Relaxed structures from a DFT study of an O vacancy in amorphous In-Ga-Zn oxide (In:Ga:Zn = 1:4:1)

They can include metastable forms and reference structures, such as a clean host or a free molecule. Learned potentials proposed many of the starting structures, and made any amorphous part.

A periodic cell (Ga48In12O101Zn12, charge +2), relaxed in HSE06:
173
Lattice="12.9534 0 0 0 12.9534 0 0 0 12.9534" pbc="T T T"
O 6.761 0.575 0.089
O 12.185 5.336 0.083
O 6.053 10.565 0.053
O 3.754 12.48 0.114
O 1.682 8.933 0.191
O 11.514 9.005 0.165
Ga 0.141 9.904 0.303
Ga 6.366 4.593 0.397
O 8.657 8.845 0.707
O 2.671 3.329 0.784
O 9.689 6.313 0.787
Ga 2.979 5.24 0.933
O 7.004 6.18 1.303
Zn 10.42 8.034 1.519
Ga 9.602 12.41 1.502
O 1.168 0.144 1.613
Zn 7.249 9.89 1.583
In 7.224 1.924 1.727
O 10.271 3.596 1.712
Zn 2.77 8.59 1.82
O 9.145 1.208 1.92
O 5.953 3.535 1.899
In 12.431 4.551 1.941
In 2.863 11.893 1.856
O 3.566 6.682 2.013
O 0.51 10.63 2.004
O 11.324 12.944 2.012
O 12.691 2.519 2.052
Zn 5.421 7.008 2.146
In 1.799 2.075 2.261
O 1.474 5.117 2.305
O 8.27 11.437 2.312
Ga 10.918 1.895 2.438
O 3.705 10.169 2.406
In 9.294 5.284 2.682
O 6.261 8.743 2.925
Ga 12.782 12.212 2.875
O 3.409 0.634 3.071
O 1.494 8 3.137
O 11.226 8.529 3.141
O 6.563 0.736 3.353
O 11.307 5.56 3.358
Zn 6.014 4.427 3.615
Ga 1.95 6.327 3.603
O 8.832 7.195 3.596
In 0.085 9.319 3.679
Ga 4.905 1.32 3.869
O 7.995 4.111 3.893
Ga 7.717 12.258 3.869
Zn 4.813 9.794 3.966
Ga 7.119 7.562 4.13
O 1.653 2.809 4.201
O 5.778 6.291 4.201
O 0.818 0.003 4.338
O 11.16 1.909 4.298
O 4.696 3.099 4.29
O 12.026 11.131 4.271
Ga 10.005 8.363 4.48
O 3.223 5.52 4.717
Zn 0.094 1.821 4.891
Ga 3.044 3.708 4.897
O 6.702 11.125 4.892
O 9.184 12.705 4.884
Ga 11.901 6.02 5.001
O 9.316 9.939 5.075
Zn 2.701 12.764 5.073
O 0.755 6.262 5.193
O 4.005 8.402 5.242
O 3.796 11.101 5.289
O 1.157 9.808 5.517
O 4.559 0.772 5.635
Ga 9.999 1.286 5.552
Ga 8.064 3.913 5.716
Ga 4.345 6.656 5.719
Ga 0.236 11.444 5.749
O 11.086 7.542 5.764
O 7.415 8.172 5.821
Ga 10.144 11.395 6.015
Ga 2.919 9.651 6.103
O 11.421 4.74 6.208
Ga 7.686 9.982 6.157
O 8.532 5.519 6.444
O 9.079 2.545 6.475
In 5.447 11.952 6.453
O 3.31 3.222 6.65
O 6.531 3.155 6.564
Ga 4.908 2.279 6.709
O 1.531 12.407 6.736
O 12.866 2.006 6.849
O 11.75 10.762 6.807
O 10.704 0.166 6.864
Ga 1.321 6.238 6.973
O 5.492 5.982 7.056
O 6.119 10.101 7.204
O 3.069 6.603 7.332
Ga 12.321 3.679 7.442
In 7.283 6.885 7.447
O 8.92 10.832 7.388
In 11.803 8.867 7.459
O 6.906 0.234 7.634
In 10.221 5.847 7.621
O 1.015 4.53 7.652
Ga 0.92 0.711 7.858
O 0.217 7.356 7.944
O 2.988 9.545 7.949
In 7.619 2.103 8.061
Ga 2.33 3.388 8.232
O 4.494 12.034 8.293
O 4.807 1.721 8.439
O 10.366 7.759 8.42
Ga 11.153 0.353 8.61
Ga 4.727 5.396 8.642
O 11.315 4.514 8.765
Zn 3.352 7.861 8.883
O 7.433 8.422 8.874
O 1.653 1.887 9.007
Ga 6.327 9.871 8.986
O 8.492 6.113 9.101
O 12.825 12.61 9.066
Ga 5.849 0.007 9.235
Ga 3.531 10.808 9.173
Ga 8.83 11.202 9.182
O 11.453 2.016 9.346
O 3.55 4.157 9.31
O 8.633 3.333 9.385
O 6.07 4.263 9.427
O 12.684 9.584 9.479
Ga 9.045 7.951 9.723
O 7.093 11.4 9.727
O 4.753 6.784 9.825
Ga 0.224 7.815 9.763
O 9.956 12.549 9.782
Ga 4.923 2.826 9.884
Ga 10.389 3.407 9.897
O 6.654 1.591 10.121
Ga 7.718 4.796 10.119
O 4.832 9.702 10.096
O 9.423 9.781 10.208
Ga 0.452 11.15 10.158
O 1.975 7.912 10.261
O 2.291 11.602 10.26
Zn 0.173 1.905 10.545
O 12.388 6.56 10.85
O 4.906 12.512 10.84
O 1.027 3.653 11.178
Ga 3.19 0.105 11.325
O 4.013 2.131 11.297
O 10.098 4.445 11.396
Ga 10.363 0.206 11.535
O 9.518 7.404 11.463
Ga 5.366 6.563 11.572
Ga 7.481 1.661 11.718
O 9.302 1.67 11.696
Ga 0.516 5.309 11.73
O 7.132 5.516 11.712
O 1.695 1.073 11.792
O 6.679 7.966 11.835
O 11.932 1.001 11.86
Ga 5.421 9.309 11.854
Ga 2.466 2.799 11.984
Ga 10.766 6.088 12.039
Ga 2.444 7.769 11.994
O 0.054 11.242 11.974
In 9.851 9.754 12.177
O 4.21 8.006 12.36
O 2.049 6.021 12.45
Ga 5.531 12.267 12.581
O 9.798 11.819 12.704
O 4.695 5.211 12.75
Zn 0.284 0.084 12.852
O 7.559 3.164 12.861
Zn 9.629 3.271 12.881
Ga 8.064 7.126 12.874

A periodic cell (Ga48In12O101Zn12, charge +2), relaxed in r2SCAN:
173
Lattice="12.9534 0 0 0 12.9534 0 0 0 12.9534" pbc="T T T"
O 6.755 0.581 0.039
O 12.146 5.218 0.014
O 3.711 12.255 0.04
O 1.68 8.969 0.2
O 11.523 9.018 0.171
Ga 0.139 9.945 0.296
Ga 6.332 4.585 0.354
O 8.653 8.856 0.702
O 2.596 3.359 0.834
O 9.716 6.348 0.755
Ga 2.932 5.262 0.946
O 7.055 6.149 1.312
O 1.192 0.153 1.444
Zn 10.411 8.055 1.53
Zn 7.23 9.901 1.546
Ga 9.594 12.401 1.497
In 7.204 1.935 1.696
O 10.217 3.618 1.693
Zn 2.81 8.584 1.804
In 2.825 11.848 1.836
O 9.126 1.204 1.885
O 5.916 3.538 1.86
In 12.401 4.556 1.93
O 12.642 2.514 2.027
O 3.565 6.707 2.01
O 0.541 10.683 1.994
O 11.312 12.945 2.011
Zn 5.427 6.987 2.085
In 1.753 2.025 2.33
O 1.397 5.262 2.25
O 8.248 11.435 2.299
Ga 10.874 1.909 2.411
O 3.753 10.158 2.379
In 9.221 5.309 2.633
Ga 12.845 12.326 2.83
O 6.252 8.739 2.865
O 3.452 0.642 2.957
O 11.182 8.681 3.131
O 1.556 8.093 3.193
O 6.55 0.761 3.348
O 11.258 5.615 3.32
Zn 5.972 4.443 3.566
Ga 1.903 6.372 3.612
O 8.823 7.237 3.562
In 0.086 9.37 3.669
Ga 4.883 1.354 3.838
Ga 7.662 12.259 3.846
O 7.944 4.105 3.864
Zn 4.836 9.812 3.942
O 0.937 0.403 4.015
Ga 7.1 7.576 4.087
O 1.558 3.047 4.166
O 4.656 3.132 4.232
O 5.765 6.298 4.169
O 11.097 1.963 4.274
O 12.228 11.272 4.305
Ga 9.968 8.411 4.47
O 3.201 5.569 4.7
Zn 0.042 1.972 4.838
O 6.599 11.108 4.832
Ga 3.033 3.755 4.891
O 9.115 12.725 4.882
Zn 2.6 12.795 4.945
Ga 11.851 6.008 4.982
O 9.252 9.979 5.082
O 0.706 6.279 5.175
O 4.022 8.43 5.208
O 3.646 11.109 5.238
Ga 9.959 1.314 5.525
O 4.452 0.79 5.593
Ga 7.997 3.924 5.691
Ga 4.352 6.677 5.671
O 11.044 7.548 5.728
O 1.03 9.65 5.677
O 7.357 8.19 5.789
Ga 0.153 11.295 5.928
Ga 2.866 9.604 6.064
Ga 7.589 9.996 6.136
Ga 10.01 11.441 6.074
O 11.379 4.734 6.203
O 8.489 5.531 6.412
In 5.316 11.952 6.399
O 9.047 2.574 6.459
O 3.312 3.229 6.631
O 6.476 3.151 6.552
O 1.411 12.451 6.588
Ga 4.881 2.232 6.741
O 12.791 2.021 6.795
O 11.596 10.726 6.84
O 10.629 0.185 6.865
Ga 1.308 6.221 6.944
O 5.479 5.983 7.005
O 6.01 10.112 7.176
O 3.053 6.614 7.299
In 7.254 6.908 7.433
In 11.789 8.796 7.405
O 8.771 10.895 7.394
O 6.725 0.304 7.531
Ga 12.29 3.688 7.454
O 1.003 4.512 7.619
In 10.167 5.825 7.629
Ga 0.852 0.741 7.776
O 0.18 7.289 7.945
O 2.936 9.498 7.91
In 7.613 2.109 8.04
Ga 2.337 3.39 8.213
O 4.357 12.063 8.254
O 10.314 7.764 8.392
O 4.677 1.752 8.506
Ga 11.124 0.379 8.602
Ga 4.72 5.415 8.595
O 11.326 4.553 8.795
O 7.403 8.475 8.842
O 1.624 1.875 8.941
Zn 3.321 7.832 8.868
Ga 6.287 9.915 8.961
O 12.796 12.572 8.977
O 8.454 6.15 9.093
Ga 3.487 10.754 9.109
Ga 5.718 0.086 9.174
Ga 8.758 11.252 9.2
O 11.476 2.053 9.288
O 8.647 3.369 9.327
O 3.526 4.209 9.29
O 6.092 4.294 9.355
O 12.613 9.546 9.43
Ga 0.199 7.791 9.748
Ga 9.011 7.987 9.703
O 7.005 11.474 9.694
O 4.755 6.809 9.789
O 9.918 12.587 9.774
Ga 4.924 2.916 9.911
Ga 10.384 3.411 9.9
O 6.694 1.585 10.042
Ga 7.728 4.807 10.115
O 4.801 9.733 10.081
Ga 0.353 11.109 10.105
O 1.95 7.95 10.245
O 9.373 9.824 10.192
O 2.212 11.46 10.231
Zn 0.235 1.971 10.492
O 4.818 12.637 10.804
O 12.383 6.553 10.86
O 1.119 3.641 11.156
Ga 3.051 12.783 11.318
O 9.995 4.499 11.353
O 9.515 7.445 11.437
Ga 10.364 0.237 11.529
O 4.301 2.502 11.53
Ga 5.341 6.591 11.552
O 1.811 1.098 11.687
Ga 7.472 1.679 11.668
O 9.316 1.72 11.655
Ga 0.529 5.272 11.716
O 7.104 5.533 11.695
O 11.964 1.03 11.751
O 6.668 7.985 11.828
Ga 5.409 9.336 11.841
O 0.006 11.26 11.929
Ga 2.598 2.817 12.014
Ga 10.767 6.103 12.009
Ga 2.415 7.798 11.984
In 9.854 9.759 12.161
O 4.186 8.044 12.338
O 2.032 6.048 12.435
Ga 5.515 12.294 12.514
Zn 0.297 0.132 12.749
O 9.8 11.842 12.685
O 7.546 3.174 12.82
O 4.68 5.299 12.785
Zn 9.6 3.322 12.86
Ga 8.065 7.139 12.855
O 6.108 10.606 12.938

A periodic cell (Ga48In12O101Zn12, charge +2), relaxed in HSE06:
173
Lattice="12.9534 0 0 0 12.9534 0 0 0 12.9534" pbc="T T T"
O 3.736 12.216 0.012
O 12.197 5.327 0.101
O 11.543 9.027 0.137
O 1.695 8.973 0.246
Ga 6.326 4.553 0.312
Ga 0.159 9.95 0.307
O 8.683 8.89 0.685
O 9.733 6.362 0.794
O 2.596 3.37 0.85
Ga 2.942 5.285 0.975
O 7.052 6.158 1.217
O 1.221 0.153 1.457
Zn 10.467 8.066 1.514
Zn 7.255 9.944 1.516
Ga 9.632 12.418 1.511
In 7.204 1.884 1.644
O 10.261 3.621 1.722
O 9.15 1.224 1.845
O 5.963 3.509 1.834
In 2.885 11.905 1.832
Zn 2.79 8.611 1.869
In 12.448 4.559 1.963
O 3.571 6.752 2.02
Zn 5.435 7.018 1.965
O 0.511 10.688 2.002
O 11.329 0.012 2.059
O 12.672 2.526 2.086
In 1.782 2.034 2.342
O 1.434 5.259 2.303
O 8.267 11.469 2.299
Ga 10.898 1.919 2.443
O 3.731 10.201 2.42
In 9.31 5.306 2.667
O 6.276 8.759 2.815
Ga 12.877 12.333 2.844
O 3.503 0.7 2.891
O 11.195 8.716 3.124
O 1.522 8.085 3.23
O 6.563 0.772 3.337
O 11.317 5.617 3.359
Zn 6.033 4.42 3.523
O 8.862 7.24 3.557
Ga 1.883 6.381 3.667
In 0.088 9.399 3.678
Ga 4.899 1.386 3.827
Ga 7.673 12.275 3.849
O 7.991 4.148 3.871
Zn 4.869 9.851 3.937
O 0.988 0.407 4.016
Ga 7.137 7.606 4.018
O 5.815 6.308 4.071
O 1.597 3.041 4.183
O 4.672 3.165 4.217
O 11.101 1.952 4.304
O 12.257 11.292 4.324
Ga 9.995 8.429 4.461
O 3.21 5.601 4.735
Zn 0.064 1.968 4.837
O 6.601 11.118 4.815
Ga 3.059 3.779 4.893
O 9.115 12.721 4.903
Ga 11.867 6.032 5.032
Zn 2.605 12.798 5
O 9.247 9.975 5.083
O 0.723 6.267 5.247
O 4.039 8.438 5.186
O 3.669 11.126 5.264
Ga 4.502 6.694 5.478
O 4.45 0.806 5.571
Ga 9.97 1.298 5.554
Ga 8.011 3.918 5.687
O 11.072 7.593 5.721
O 7.318 8.188 5.742
O 1.075 9.669 5.654
Ga 0.158 11.265 5.954
Ga 2.895 9.609 6.061
Ga 7.586 9.986 6.118
Ga 10.006 11.424 6.093
O 11.336 4.765 6.227
O 8.454 5.523 6.436
In 5.334 11.973 6.391
O 9.047 2.567 6.468
O 6.481 3.112 6.49
O 3.313 3.248 6.636
O 1.381 12.457 6.607
Ga 4.874 2.236 6.74
O 12.746 2.013 6.799
O 11.592 10.677 6.829
O 10.612 0.158 6.896
O 5.438 6.042 6.931
Ga 1.3 6.204 7.028
O 6.015 10.125 7.145
Ga 12.232 3.677 7.446
In 7.21 6.921 7.406
O 8.771 10.866 7.403
O 6.705 0.326 7.511
O 3.021 6.518 7.507
In 11.731 8.768 7.461
O 0.942 4.481 7.619
In 10.101 5.781 7.675
Ga 0.797 0.734 7.789
O 2.951 9.498 7.904
In 7.584 2.128 8.024
O 0.174 7.312 7.986
Ga 2.281 3.368 8.192
O 4.38 12.052 8.242
O 10.264 7.718 8.412
O 4.648 1.744 8.495
Ga 4.511 5.483 8.471
Ga 11.101 0.351 8.633
O 11.25 4.493 8.792
O 7.387 8.481 8.809
O 1.575 1.868 8.941
Zn 3.287 7.871 8.947
Ga 6.281 9.928 8.926
O 12.775 12.545 8.979
O 5.977 4.282 9.132
O 8.37 6.147 9.081
Ga 3.494 10.759 9.095
Ga 5.712 0.108 9.16
Ga 8.756 11.212 9.212
O 11.425 2.014 9.331
O 8.596 3.388 9.338
O 3.434 4.208 9.281
O 12.57 9.54 9.467
Ga 8.953 7.945 9.727
O 7.005 11.472 9.669
Ga 4.833 2.976 9.848
O 4.724 6.774 9.782
Ga 0.187 7.796 9.792
O 9.938 12.512 9.807
Ga 10.33 3.374 9.943
O 6.708 1.581 10.003
Ga 7.539 4.788 9.975
O 4.813 9.732 10.062
Ga 0.356 11.095 10.11
O 9.328 9.776 10.223
O 2.215 11.462 10.206
O 1.918 8.03 10.314
Zn 0.215 1.991 10.522
O 4.813 12.653 10.783
O 12.382 6.525 10.867
O 1.097 3.637 11.221
Ga 3.052 12.765 11.31
O 10.14 4.421 11.436
O 9.488 7.372 11.448
Ga 10.379 0.234 11.535
O 4.312 2.581 11.504
Ga 5.32 6.536 11.53
Ga 7.479 1.686 11.625
O 9.323 1.708 11.609
O 6.933 5.389 11.581
O 1.847 1.101 11.695
O 11.976 1.016 11.782
Ga 0.533 5.281 11.759
O 6.692 7.92 11.802
Ga 5.451 9.288 11.8
O 0.052 11.254 11.934
Ga 2.609 2.829 12.033
Ga 10.778 6.074 12.041
Ga 2.429 7.809 12.031
In 9.885 9.781 12.157
O 4.214 8.03 12.313
O 2.041 6.059 12.456
Ga 5.532 12.266 12.463
Zn 0.338 0.125 12.749
O 9.846 11.843 12.708
O 7.571 3.142 12.816
O 6.76 0.565 12.938
Zn 9.608 3.275 12.897
O 4.658 5.313 12.854
Ga 8.098 7.188 12.89
O 6.13 10.582 12.882

A periodic cell (Ga48In12O101Zn12, charge +2), relaxed in r2SCAN:
173
Lattice="12.9534 0 0 0 12.9534 0 0 0 12.9534" pbc="T T T"
O 12.249 5.255 0.083
O 4.77 5.529 0.175
O 11.767 9.113 0.221
Ga 6.41 4.554 0.309
O 1.742 9.049 0.33
O 1.493 11.838 0.278
O 3.994 12.536 0.329
Ga 0.314 10.224 0.381
O 8.858 9.015 0.573
O 9.891 6.442 0.784
O 2.715 3.372 0.903
Ga 2.968 5.286 1.072
O 7.274 6.12 1.205
Zn 10.592 8.163 1.443
Zn 7.338 9.913 1.431
Ga 9.556 12.434 1.431
In 7.204 1.877 1.628
O 10.319 3.633 1.729
O 9.176 1.249 1.824
O 5.976 3.51 1.794
Zn 5.42 6.949 1.821
In 2.856 11.797 1.878
O 11.335 12.904 1.943
O 12.733 2.482 1.993
In 12.4 4.57 1.98
Zn 2.722 8.566 1.99
O 3.513 6.729 2.193
O 0.457 10.713 2.323
O 8.221 11.486 2.262
Ga 10.932 1.897 2.388
O 1.456 5.069 2.423
In 1.82 2.259 2.466
O 3.734 10.11 2.478
In 9.245 5.361 2.592
O 6.288 8.704 2.695
O 3.306 0.672 2.948
O 11.079 8.945 3.072
Ga 12.53 12.167 3.111
O 1.372 7.965 3.233
O 6.461 0.741 3.276
O 11.286 5.638 3.387
Zn 5.98 4.4 3.499
O 8.847 7.232 3.586
O 0.862 0.379 3.726
Ga 1.91 6.307 3.714
Ga 4.811 1.366 3.807
O 7.957 4.143 3.827
Ga 7.592 12.259 3.818
In 12.934 9.265 3.859
Zn 4.919 9.803 3.94
O 4.538 3.159 4.038
O 5.793 6.285 4.044
Ga 7.102 7.595 3.966
O 11.112 1.868 4.249
O 1.599 2.929 4.417
Ga 9.957 8.463 4.415
O 11.902 11.34 4.639
O 3.211 5.558 4.844
O 6.503 11.093 4.772
Zn 0.026 1.861 4.885
O 9.032 12.729 4.859
Zn 2.494 12.792 4.866
Ga 3.092 3.736 5.042
Ga 11.866 6.038 5.063
O 9.19 9.975 5.086
O 3.992 8.441 5.191
O 0.736 6.202 5.282
O 3.544 11.126 5.253
O 4.34 0.797 5.541
Ga 9.912 1.289 5.498
Ga 4.523 6.702 5.472
Ga 7.957 3.931 5.648
O 11.265 7.763 5.556
O 7.218 8.225 5.693
O 0.994 9.694 5.724
Ga 10.051 11.405 6.014
Ga 2.853 9.609 6.105
Ga 7.541 10.022 6.108
Ga 0.047 11.251 6.157
O 11.338 4.813 6.304
O 9.033 2.577 6.43
O 6.434 3.096 6.413
O 8.439 5.508 6.45
In 5.181 11.941 6.383
O 1.286 12.565 6.47
O 3.456 3.222 6.749
O 10.623 0.156 6.811
O 12.702 2.004 6.824
Ga 4.944 2.039 6.878
O 5.465 6.066 6.924
Ga 1.348 6.156 7.049
O 5.948 10.139 7.127
O 11.508 10.655 7.06
O 8.697 10.992 7.342
O 6.364 0.535 7.441
In 7.233 6.983 7.387
Ga 12.282 3.693 7.473
In 11.725 8.681 7.486
O 1.026 4.419 7.621
O 3.048 6.547 7.555
Ga 0.813 0.764 7.795
In 10.012 5.61 7.821
In 7.569 2.178 8.004
O 0.184 7.22 8.006
O 2.891 9.529 7.96
Ga 2.37 3.325 8.274
O 10.168 7.651 8.311
O 4.272 12.034 8.283
Ga 4.524 5.487 8.446
Ga 11.12 0.312 8.55
O 4.449 1.745 8.676
O 7.41 8.573 8.787
O 11.289 4.383 8.875
Ga 6.239 9.982 8.91
O 12.801 12.479 8.877
O 1.553 1.864 8.997
O 5.999 4.205 9.001
Zn 3.362 7.904 8.992
O 8.29 6.186 9.119
Ga 5.521 0.151 9.25
Ga 3.408 10.777 9.228
Ga 8.737 11.22 9.18
O 8.641 3.45 9.253
O 11.468 1.898 9.409
O 3.437 4.28 9.371
O 12.573 9.442 9.439
O 6.964 11.55 9.606
Ga 8.962 7.985 9.726
O 4.791 6.767 9.784
Ga 0.276 7.748 9.794
O 9.948 12.521 9.756
Ga 4.841 3.047 9.919
Ga 7.498 4.77 9.932
O 6.705 1.567 9.983
Ga 10.324 3.236 10.029
O 4.799 9.701 10.068
Ga 0.242 11.05 10.088
O 9.374 9.806 10.203
O 1.983 8.011 10.368
O 2.107 11.346 10.41
Zn 0.268 2.024 10.595
O 12.458 6.493 10.879
O 4.657 12.552 10.878
O 1.216 3.645 11.249
O 9.396 1.819 11.425
O 10.13 4.441 11.425
O 9.565 7.351 11.397
Ga 10.431 0.289 11.457
O 6.749 5.238 11.506
Ga 7.544 1.725 11.578
O 4.471 2.798 11.645
Ga 5.332 6.549 11.554
O 12.374 11.214 11.73
Ga 2.897 12.558 11.734
O 1.879 1.141 11.815
Ga 0.627 5.274 11.788
O 6.748 7.88 11.838
Ga 5.513 9.282 11.795
O 11.939 1.202 11.938
Ga 10.853 6.063 12.01
In 10.288 9.966 12.036
Ga 2.713 2.804 12.082
Ga 2.443 7.866 12.115
O 4.251 8.053 12.339
Ga 5.618 12.303 12.471
O 2.089 6.094 12.56
O 9.746 11.962 12.618
Zn 0.191 0.124 12.76
O 7.67 3.14 12.823
O 6.925 0.553 12.877
Zn 9.674 3.308 12.902
Ga 8.263 7.312 12.894
O 6.173 10.587 12.858

A periodic cell (Ga48In12O101Zn12, charge +2), relaxed in HSE06:
173
Lattice="12.9534 0 0 0 12.9534 0 0 0 12.9534" pbc="T T T"
O 12.238 5.306 0.119
O 4.722 5.463 0.096
O 11.716 9.139 0.234
Ga 6.381 4.557 0.291
O 1.704 9.011 0.331
O 1.593 11.828 0.269
O 4.064 12.627 0.3
Ga 0.312 10.219 0.352
O 8.826 8.999 0.601
O 9.842 6.427 0.82
O 2.682 3.372 0.916
Ga 2.966 5.298 1.056
O 7.188 6.153 1.185
Zn 7.32 9.933 1.448
Ga 9.554 12.466 1.432
Zn 10.579 8.155 1.47
In 7.181 1.858 1.581
O 10.317 3.638 1.74
O 9.156 1.276 1.804
O 6.011 3.513 1.792
Zn 5.436 6.972 1.839
In 2.97 11.84 1.824
O 12.728 2.505 2.031
In 12.417 4.574 1.987
Zn 2.743 8.572 1.965
O 11.302 12.949 1.983
O 3.549 6.742 2.143
O 0.386 10.737 2.25
O 8.226 11.51 2.261
Ga 10.918 1.918 2.409
O 1.451 5.128 2.411
In 1.811 2.236 2.463
O 3.735 10.135 2.472
In 9.293 5.348 2.647
O 6.298 8.726 2.733
O 3.325 0.683 2.94
O 11.149 8.784 3.148
Ga 12.541 12.201 3.084
O 6.466 0.746 3.254
O 1.446 8.01 3.279
O 11.303 5.598 3.414
Zn 6.019 4.401 3.497
O 8.846 7.226 3.59
O 0.877 0.398 3.709
Ga 1.879 6.323 3.735
Ga 4.827 1.377 3.803
In 0.035 9.324 3.794
Ga 7.603 12.276 3.82
O 7.982 4.169 3.864
Zn 4.913 9.807 3.943
O 4.569 3.167 4.048
Ga 7.111 7.599 3.982
O 5.803 6.291 4.056
O 11.1 1.881 4.267
O 1.615 2.948 4.388
Ga 9.962 8.423 4.467
O 11.951 11.331 4.597
O 3.2 5.573 4.835
O 6.528 11.111 4.781
Zn 0.029 1.89 4.871
O 9.04 12.726 4.872
Zn 2.511 12.794 4.869
Ga 3.108 3.747 5.018
Ga 11.844 6.021 5.093
O 9.211 9.971 5.079
O 4.014 8.449 5.205
O 0.71 6.222 5.293
O 3.569 11.13 5.255
O 4.364 0.799 5.529
Ga 9.921 1.279 5.517
Ga 4.524 6.705 5.46
Ga 7.972 3.928 5.678
O 11.129 7.653 5.687
O 7.263 8.219 5.708
O 1.022 9.705 5.682
Ga 10.049 11.396 6.028
Ga 2.866 9.615 6.098
Ga 7.558 10.021 6.103
Ga 0.063 11.239 6.126
O 11.318 4.78 6.311
O 9.018 2.55 6.445
O 6.441 3.11 6.446
In 5.204 11.945 6.376
O 8.438 5.503 6.483
O 1.28 12.564 6.458
O 3.44 3.205 6.721
O 10.626 0.138 6.823
O 12.698 1.999 6.814
Ga 4.947 2.044 6.867
O 5.441 6.101 6.938
O 11.528 10.63 7.013
Ga 1.317 6.159 7.062
O 5.974 10.149 7.12
O 6.377 0.534 7.425
In 7.223 6.975 7.393
O 8.725 10.954 7.358
Ga 12.25 3.671 7.485
In 11.698 8.681 7.514
O 0.989 4.418 7.61
O 3.015 6.538 7.564
Ga 0.8 0.756 7.782
In 10.031 5.654 7.812
In 7.565 2.17 8.013
O 0.168 7.233 8.018
O 2.904 9.539 7.95
Ga 2.343 3.33 8.229
O 4.295 12.033 8.264
O 10.202 7.644 8.411
Ga 4.499 5.504 8.453
Ga 11.121 0.307 8.562
O 4.47 1.744 8.659
O 7.409 8.557 8.789
O 11.249 4.384 8.867
Ga 6.252 9.975 8.9
O 12.802 12.476 8.877
O 1.544 1.87 8.965
O 5.961 4.225 9.026
Zn 3.317 7.902 8.988
O 8.284 6.178 9.112
Ga 5.536 0.151 9.227
Ga 3.433 10.783 9.213
Ga 8.75 11.201 9.194
O 8.602 3.427 9.3
O 3.404 4.273 9.335
O 11.451 1.913 9.382
O 12.575 9.452 9.439
O 6.982 11.535 9.596
O 4.749 6.769 9.794
Ga 0.242 7.749 9.809
Ga 8.937 7.965 9.76
O 9.964 12.499 9.766
Ga 4.788 3.058 9.9
Ga 7.475 4.776 9.928
O 6.73 1.529 9.96
Ga 10.305 3.241 10.032
O 4.813 9.709 10.056
Ga 0.277 11.044 10.082
O 9.351 9.792 10.241
O 1.95 8.016 10.372
O 2.135 11.362 10.384
Zn 0.267 2.033 10.575
O 4.678 12.529 10.849
O 12.432 6.494 10.893
O 1.185 3.648 11.279
O 9.414 1.809 11.433
O 9.525 7.331 11.434
Ga 10.439 0.28 11.461
Ga 7.565 1.728 11.543
O 10.166 4.42 11.452
O 6.766 5.266 11.509
O 4.432 2.777 11.617
Ga 5.316 6.544 11.551
O 12.472 11.204 11.75
Ga 2.938 12.574 11.716
O 1.895 1.136 11.785
Ga 0.597 5.281 11.804
O 6.73 7.885 11.829
Ga 5.501 9.275 11.782
O 11.97 1.153 11.898
Ga 10.825 6.058 12.038
Ga 2.691 2.81 12.093
Ga 2.432 7.854 12.108
In 10.205 9.937 12.087
O 4.235 8.057 12.33
Ga 5.657 12.301 12.426
O 2.067 6.092 12.553
O 9.783 11.954 12.636
Zn 0.262 0.071 12.669
O 6.963 0.542 12.837
O 7.643 3.137 12.788
Zn 9.644 3.307 12.919
Ga 8.222 7.298 12.915
O 6.153 10.581 12.853
